Relaxed surfaces of InSnO2 (R-3m)

Miller indices refer to the conventional cell with roughly a = 3.3 Å, c = 20.5 Å. A slab's termination, or an adsorbate's site, needn't be the most stable one. Unless it was free, the lattice is the bulk crystal's, which may come from another functional.

A (01-15) slab (14 In, 28 O and 14 Sn atoms), relaxed in r2SCAN:
56
Lattice="6.5584 0 0 1.6396 8.2699 0 0 0 30.6413" pbc="T T F"
In 1.627 7.862 6.822
O 3.18 5.918 7.517
O 6.655 5.924 7.518
Sn 4.918 4.652 7.595
Sn 1.637 4.446 7.799
O 1.637 8.044 9.132
O 4.92 8.095 9.496
O 4.918 5.239 9.618
In 3.283 6.776 9.569
In 6.553 6.771 9.577
O 1.637 5.216 9.724
Sn 3.282 1.743 10.41
Sn 6.555 1.741 10.663
O 6.557 6.431 11.714
O 3.278 6.457 11.707
In 4.911 4.991 11.815
In 1.646 4.994 11.857
O 6.552 3.546 11.991
O 3.284 3.58 12.012
Sn 1.66 0.119 12.95
Sn 4.898 0.117 12.962
O 1.63 4.844 14.036
O 4.928 4.842 14.014
In 3.284 3.399 14.157
In 6.554 3.401 14.176
O 4.922 1.948 14.31
O 1.637 1.959 14.297
Sn 1.64 6.716 15.321
Sn 4.919 6.716 15.321
O 3.277 3.214 16.331
O 6.561 3.203 16.345
In 1.645 1.761 16.465
In 4.914 1.763 16.484
O 3.27 0.32 16.627
O 6.568 0.318 16.605
Sn 3.3 5.045 17.679
Sn 6.538 5.043 17.691
O 4.914 1.582 18.63
O 1.646 1.616 18.65
In 3.287 0.171 18.826
In 6.552 0.168 18.785
O 3.281 7.001 18.927
O 6.56 6.975 18.934
Sn 1.643 3.421 19.978
Sn 4.916 3.419 20.231
O 1.642 8.216 20.918
O 4.919 8.193 21.023
O 4.918 5.337 21.146
In 3.285 6.661 21.064
In 6.554 6.656 21.072
O 1.643 5.388 21.51
Sn 6.561 0.716 22.842
Sn 3.28 0.51 23.046
O 3.183 7.508 23.123
O 6.657 7.514 23.124
In 1.652 5.57 23.819

A (01-15) slab (7 In, 14 O and 7 Sn atoms), relaxed in r2SCAN with the first 12 atoms held:
28
Lattice="3.2792 0 0 1.6396 8.2699 0 0 0 29.6246" pbc="T T F"
O 3.279 3.211 11.828
In 1.64 1.768 11.975
O 3.279 0.326 12.123
Sn 3.279 5.091 13.14
O 1.64 1.585 14.156
In 3.279 0.143 14.304
O 3.279 6.97 14.452
Sn 1.64 3.465 15.468
O 1.64 8.23 16.485
In 3.279 6.787 16.633
O 1.64 5.345 16.78
Sn 3.279 1.84 17.797
O 3.279 6.479 7.3
O 3.279 3.744 7.527
In 1.64 5.107 7.489
Sn 1.64 0.07 8.311
In 3.279 3.353 9.622
O 1.64 4.86 9.674
O 1.64 1.933 9.821
Sn 1.64 6.734 10.782
O 3.279 6.631 18.831
In 1.64 5.207 18.96
O 3.279 3.786 19.13
Sn 1.64 0.293 20.157
In 3.279 3.437 21.229
O 1.64 5.003 21.243
O 1.64 2.174 21.495
Sn 1.64 6.863 22.278

A (10-11) slab (12 In, 24 O and 12 Sn atoms), relaxed in r2SCAN:
48
Lattice="3.2792 0 0 0 13.6944 0 0 0 31.2157" pbc="T T F"
In 0 13.402 6.964
Sn 0 3.246 8.17
O 1.64 12.577 8.26
Sn 1.64 10.239 8.577
O 0 1.258 8.754
O 1.64 8.043 9.03
In 1.64 0.293 9.877
In 0 7.259 10.064
O 0 3.96 10.154
O 0 13.117 11.014
O 1.64 6.207 11.117
Sn 0 10.834 11.369
O 1.64 1.782 11.541
Sn 1.64 4.029 11.491
O 0 8.556 11.796
In 0 0.82 12.687
In 1.64 7.616 12.877
O 1.64 13.557 13.765
O 0 6.676 13.961
Sn 0 4.392 14.238
Sn 1.64 11.266 14.171
O 0 2.124 14.447
O 1.64 8.986 14.582
In 1.64 1.149 15.531
In 0 8.054 15.685
O 0 0.217 16.634
O 1.64 7.079 16.769
Sn 1.64 4.811 16.978
Sn 0 11.632 17.045
O 1.64 2.527 17.255
O 0 9.34 17.451
In 0 1.586 18.339
In 1.64 8.383 18.529
O 1.64 0.647 19.42
Sn 0 5.173 19.725
O 0 7.421 19.675
Sn 1.64 12.063 19.847
O 0 2.996 20.098
O 1.64 9.78 20.202
O 1.64 5.242 21.062
In 1.64 1.944 21.152
In 0 8.91 21.338
O 0 1.16 22.186
O 1.64 7.945 22.462
Sn 0 12.658 22.639
Sn 1.64 5.957 23.046
O 0 10.321 22.956
In 1.64 9.495 24.252
